Relaxed structures: Pm-3m LaAlO3(110) on R-3m CsICl2(01-12)

5 cells of LaAlO3(110) on 3 of CsICl2(01-12), with [1-10] along [01-1-1]; the film is strained by +2.0% and −0.9% in the plane and +0.1% along its normal. The learned potential PET-MAD placed the film on the substrate, for up to three pairs of terminations. DFT then relaxed up to 6 Å on each side of the interface, with the rest of the substrate held and the rest of the film rigid, and the same atoms of each slab alone.

The interface (35 Al, 30 Cl, 15 Cs, 15 I, 35 La and 105 O atoms), relaxed in r2SCAN+rVV10:
235
Lattice="5.4435 0 0 0 18.7087 0 0 0 53.76" pbc="T T F"
Cl 1.218 3.114 7.206
Cl 1.218 9.35 7.206
Cl 1.218 15.586 7.206
I 4.774 3.12 8.872
I 4.774 9.356 8.872
I 4.774 15.592 8.872
Cs 2.05 0.005 9.04
Cs 2.05 6.242 9.04
Cs 2.05 12.478 9.04
Cl 2.854 3.122 10.623
Cl 2.854 9.359 10.623
Cl 2.854 15.595 10.623
Cl 4.806 0.005 11.334
Cl 4.806 6.242 11.334
Cl 4.806 12.478 11.334
I 2.892 0 13.036
Cs 0.171 3.118 13.036
I 2.892 6.236 13.036
Cs 0.171 9.354 13.036
I 2.892 12.473 13.036
Cs 0.171 15.591 13.036
Cl 0.978 0 14.723
Cl 0.978 6.236 14.723
Cl 0.978 12.473 14.723
Cl 2.935 3.118 15.398
Cl 2.935 9.354 15.398
Cl 2.935 15.591 15.398
Cs 3.743 0 17.086
I 1.021 3.118 17.086
Cs 3.743 6.236 17.086
I 1.021 9.354 17.086
Cs 3.743 12.473 17.086
I 1.021 15.591 17.086
Cl 4.551 3.118 18.774
Cl 4.551 9.354 18.774
Cl 4.551 15.591 18.774
Cl 1.063 0 19.449
Cl 1.063 6.236 19.449
Cl 1.063 12.473 19.449
I 4.593 0 21.137
Cs 1.871 3.118 21.137
I 4.593 6.236 21.137
Cs 1.871 9.354 21.137
I 4.593 12.473 21.137
Cs 1.871 15.591 21.137
Cl 2.678 6.198 22.787
Cl 2.652 12.53 22.82
Cl 2.675 18.697 22.855
Cl 4.684 2.943 23.575
Cl 4.464 9.412 23.613
Cl 4.739 15.594 23.566
Cs 0.106 6.141 24.772
Cs 5.303 12.31 25.192
Cs 5.256 18.683 25.341
I 2.94 3.305 25.424
I 2.924 15.526 25.356
I 3.792 8.839 26.309
Cl 1.091 3.848 27.125
Cl 1.017 15.458 27.09
Cl 1.082 7.635 27.617
O 3.824 8.138 28.246
O 4.127 0.444 28.41
O 4.057 4.22 28.519
O 4.139 11.717 28.471
O 4.056 15.448 28.516
O 2.225 9.922 29.439
O 2.316 13.548 29.442
O 2.304 17.338 29.435
O 2.342 2.284 29.477
La 5.099 2.341 29.46
La 5.035 6.055 29.465
Al 2.453 7.99 29.499
La 5.146 9.864 29.486
La 5.101 13.607 29.484
Al 2.557 15.447 29.529
La 5.107 17.289 29.484
Al 2.633 0.456 29.563
Al 2.565 4.183 29.567
O 2.512 6.074 29.638
Al 2.615 11.72 29.568
O 0.94 4.232 30.606
O 1.036 0.456 30.736
O 0.987 11.737 30.726
O 0.99 15.439 30.678
O 1.059 7.968 30.771
O 3.782 8.086 30.805
O 3.736 0.452 30.983
O 3.684 11.685 31.014
O 3.646 15.449 31.016
O 3.631 4.096 31.052
O 5.087 6.088 32.093
Al 5.135 7.971 32.145
Al 5.156 0.465 32.18
La 2.386 2.309 32.189
O 5.218 2.336 32.187
Al 5.119 4.202 32.172
La 2.396 6.096 32.157
La 2.385 9.832 32.178
O 5.197 9.839 32.184
Al 5.141 11.708 32.186
La 2.381 13.572 32.19
O 5.144 13.581 32.174
Al 5.12 15.442 32.188
La 2.384 17.311 32.189
O 5.17 17.3 32.178
O 1.128 4.253 33.417
O 1.088 0.451 33.489
O 1.046 7.929 33.493
O 3.769 7.963 33.492
O 1.104 11.71 33.471
O 1.108 15.434 33.454
O 3.821 0.479 33.561
O 3.873 4.213 33.606
O 3.839 11.697 33.582
O 3.839 15.444 33.589
Al 2.413 0.473 34.852
O 2.413 2.344 34.852
La 5.135 2.344 34.852
Al 2.413 4.215 34.852
O 2.413 6.086 34.852
La 5.135 6.086 34.852
Al 2.413 7.957 34.852
O 2.413 9.827 34.852
La 5.135 9.827 34.852
Al 2.413 11.698 34.852
O 2.413 13.569 34.852
La 5.135 13.569 34.852
Al 2.413 15.44 34.852
O 2.413 17.311 34.852
La 5.135 17.311 34.852
O 1.052 0.473 36.188
O 3.774 0.473 36.188
O 1.052 4.215 36.188
O 3.774 4.215 36.188
O 1.052 7.957 36.188
O 3.774 7.957 36.188
O 1.052 11.698 36.188
O 3.774 11.698 36.188
O 1.052 15.44 36.188
O 3.774 15.44 36.188
Al 5.135 0.473 37.524
La 2.413 2.344 37.524
O 5.135 2.344 37.524
Al 5.135 4.215 37.524
La 2.413 6.086 37.524
O 5.135 6.086 37.524
Al 5.135 7.957 37.524
La 2.413 9.827 37.524
O 5.135 9.827 37.524
Al 5.135 11.698 37.524
La 2.413 13.569 37.524
O 5.135 13.569 37.524
Al 5.135 15.44 37.524
La 2.413 17.311 37.524
O 5.135 17.311 37.524
O 1.052 0.473 38.86
O 3.774 0.473 38.86
O 1.052 4.215 38.86
O 3.774 4.215 38.86
O 1.052 7.957 38.86
O 3.774 7.957 38.86
O 1.052 11.698 38.86
O 3.774 11.698 38.86
O 1.052 15.44 38.86
O 3.774 15.44 38.86
Al 2.413 0.473 40.195
O 2.413 2.344 40.195
La 5.135 2.344 40.195
Al 2.413 4.215 40.195
O 2.413 6.086 40.195
La 5.135 6.086 40.195
Al 2.413 7.957 40.195
O 2.413 9.827 40.195
La 5.135 9.827 40.195
Al 2.413 11.698 40.195
O 2.413 13.569 40.195
La 5.135 13.569 40.195
Al 2.413 15.44 40.195
O 2.413 17.311 40.195
La 5.135 17.311 40.195
O 3.835 0.472 41.464
O 3.835 4.213 41.464
O 3.835 7.955 41.464
O 3.835 11.697 41.464
O 3.835 15.439 41.464
O 1.097 0.472 41.575
O 1.097 4.214 41.575
O 1.097 7.956 41.575
O 1.097 11.698 41.575
O 1.097 15.439 41.575
La 2.381 2.347 42.849
La 2.381 6.088 42.849
La 2.381 9.83 42.849
La 2.381 13.572 42.849
La 2.381 17.314 42.849
Al 5.138 0.472 42.867
O 5.164 2.342 42.872
Al 5.138 4.213 42.867
O 5.164 6.084 42.872
Al 5.138 7.955 42.867
O 5.164 9.826 42.872
Al 5.138 11.697 42.867
O 5.164 13.568 42.872
Al 5.138 15.439 42.867
O 5.164 17.309 42.872
O 3.672 0.471 44.03
O 3.672 4.213 44.03
O 3.672 7.955 44.03
O 3.672 11.697 44.03
O 3.672 15.438 44.03
O 1.019 0.472 44.336
O 1.019 4.214 44.336
O 1.019 7.956 44.336
O 1.019 11.697 44.336
O 1.019 15.439 44.336
Al 2.6 0.475 45.49
Al 2.6 4.217 45.49
Al 2.6 7.958 45.49
Al 2.6 11.7 45.49
Al 2.6 15.442 45.49
La 5.094 2.347 45.575
La 5.094 6.089 45.575
La 5.094 9.83 45.575
La 5.094 13.572 45.575
La 5.094 17.314 45.575
O 2.28 2.346 45.667
O 2.28 6.087 45.667
O 2.28 9.829 45.667
O 2.28 13.571 45.667
O 2.28 17.313 45.667
O 4.121 0.473 46.543
O 4.121 4.214 46.543
O 4.121 7.956 46.543
O 4.121 11.698 46.543
O 4.121 15.44 46.543

The strained slab of Pm-3m LaAlO3(110) alone (35 Al, 35 La and 105 O atoms), relaxed in r2SCAN+rVV10:
175
Lattice="5.4435 0 0 0 18.7087 0 0 0 32" pbc="T T F"
O 4.109 0.464 6.978
O 4.109 4.205 6.977
O 4.108 7.948 6.978
O 4.109 11.689 6.977
O 4.108 15.431 6.977
O 2.277 2.335 7.861
La 5.104 2.335 7.919
O 2.281 6.076 7.865
La 5.101 6.077 7.918
O 2.277 9.819 7.862
La 5.103 9.819 7.919
O 2.28 13.56 7.863
La 5.102 13.56 7.918
O 2.28 17.302 7.864
La 5.102 17.302 7.918
Al 2.601 0.465 8.029
Al 2.601 4.205 8.029
Al 2.6 7.948 8.03
Al 2.601 11.689 8.029
Al 2.601 15.431 8.029
O 1.01 0.464 9.166
O 1.011 4.207 9.168
O 1.009 7.946 9.166
O 1.01 11.69 9.167
O 1.01 15.431 9.166
O 3.662 0.467 9.491
O 3.663 4.203 9.49
O 3.661 7.95 9.492
O 3.662 11.688 9.491
O 3.662 15.431 9.491
Al 5.13 0.465 10.649
O 5.166 2.335 10.639
Al 5.13 4.206 10.649
O 5.162 6.077 10.636
Al 5.13 7.948 10.649
O 5.167 9.818 10.638
Al 5.131 11.689 10.649
O 5.163 13.56 10.637
Al 5.13 15.431 10.649
O 5.163 17.302 10.637
La 2.374 2.336 10.665
La 2.374 6.077 10.663
La 2.375 9.819 10.665
La 2.375 13.561 10.664
La 2.375 17.303 10.664
O 1.099 0.463 11.936
O 1.098 4.207 11.937
O 1.099 7.946 11.935
O 1.098 11.69 11.937
O 1.099 15.431 11.936
O 3.836 0.464 12.057
O 3.835 4.205 12.057
O 3.837 7.949 12.058
O 3.836 11.688 12.057
O 3.836 15.431 12.057
Al 2.408 0.464 13.33
O 2.408 2.335 13.33
La 5.13 2.335 13.33
Al 2.408 4.206 13.33
O 2.408 6.077 13.33
La 5.13 6.077 13.33
Al 2.408 7.948 13.33
O 2.408 9.818 13.33
La 5.13 9.818 13.33
Al 2.408 11.689 13.33
O 2.408 13.56 13.33
La 5.13 13.56 13.33
Al 2.408 15.431 13.33
O 2.408 17.302 13.33
La 5.13 17.302 13.33
O 1.048 0.464 14.665
O 3.769 0.464 14.665
O 1.048 4.206 14.665
O 3.769 4.206 14.665
O 1.048 7.948 14.665
O 3.769 7.948 14.665
O 1.048 11.689 14.665
O 3.769 11.689 14.665
O 1.048 15.431 14.665
O 3.769 15.431 14.665
Al 5.13 0.464 16.001
La 2.408 2.335 16.001
O 5.13 2.335 16.001
Al 5.13 4.206 16.001
La 2.408 6.077 16.001
O 5.13 6.077 16.001
Al 5.13 7.948 16.001
La 2.408 9.818 16.001
O 5.13 9.818 16.001
Al 5.13 11.689 16.001
La 2.408 13.56 16.001
O 5.13 13.56 16.001
Al 5.13 15.431 16.001
La 2.408 17.302 16.001
O 5.13 17.302 16.001
O 1.048 0.464 17.337
O 3.769 0.464 17.337
O 1.048 4.206 17.337
O 3.769 4.206 17.337
O 1.048 7.948 17.337
O 3.769 7.948 17.337
O 1.048 11.689 17.337
O 3.769 11.689 17.337
O 1.048 15.431 17.337
O 3.769 15.431 17.337
Al 2.408 0.464 18.673
O 2.408 2.335 18.673
La 5.13 2.335 18.673
Al 2.408 4.206 18.673
O 2.408 6.077 18.673
La 5.13 6.077 18.673
Al 2.408 7.948 18.673
O 2.408 9.818 18.673
La 5.13 9.818 18.673
Al 2.408 11.689 18.673
O 2.408 13.56 18.673
La 5.13 13.56 18.673
Al 2.408 15.431 18.673
O 2.408 17.302 18.673
La 5.13 17.302 18.673
O 3.83 0.463 19.941
O 3.83 4.205 19.941
O 3.83 7.946 19.941
O 3.83 11.688 19.941
O 3.83 15.43 19.941
O 1.093 0.464 20.052
O 1.093 4.205 20.052
O 1.093 7.947 20.052
O 1.093 11.689 20.052
O 1.093 15.431 20.052
Al 5.133 0.463 21.344
La 2.376 2.338 21.326
O 5.16 2.333 21.349
Al 5.133 4.205 21.344
La 2.376 6.08 21.326
O 5.16 6.075 21.349
Al 5.133 7.946 21.344
La 2.376 9.821 21.326
O 5.16 9.817 21.349
Al 5.133 11.688 21.344
La 2.376 13.563 21.326
O 5.16 13.559 21.349
Al 5.133 15.43 21.344
La 2.376 17.305 21.326
O 5.16 17.3 21.349
O 3.667 0.463 22.507
O 3.667 4.204 22.507
O 3.667 7.946 22.507
O 3.667 11.688 22.507
O 3.667 15.43 22.507
O 1.014 0.463 22.813
O 1.014 4.205 22.813
O 1.014 7.947 22.813
O 1.014 11.689 22.813
O 1.014 15.43 22.813
Al 2.596 0.466 23.967
Al 2.596 4.208 23.967
Al 2.596 7.949 23.967
Al 2.596 11.691 23.967
Al 2.596 15.433 23.967
O 2.275 2.337 24.144
La 5.089 2.338 24.052
O 2.275 6.078 24.144
La 5.089 6.08 24.052
O 2.275 9.82 24.144
La 5.089 9.822 24.052
O 2.275 13.562 24.144
La 5.089 13.563 24.052
O 2.275 17.304 24.144
La 5.089 17.305 24.052
O 4.117 0.464 25.02
O 4.117 4.205 25.02
O 4.117 7.947 25.02
O 4.117 11.689 25.02
O 4.117 15.431 25.02
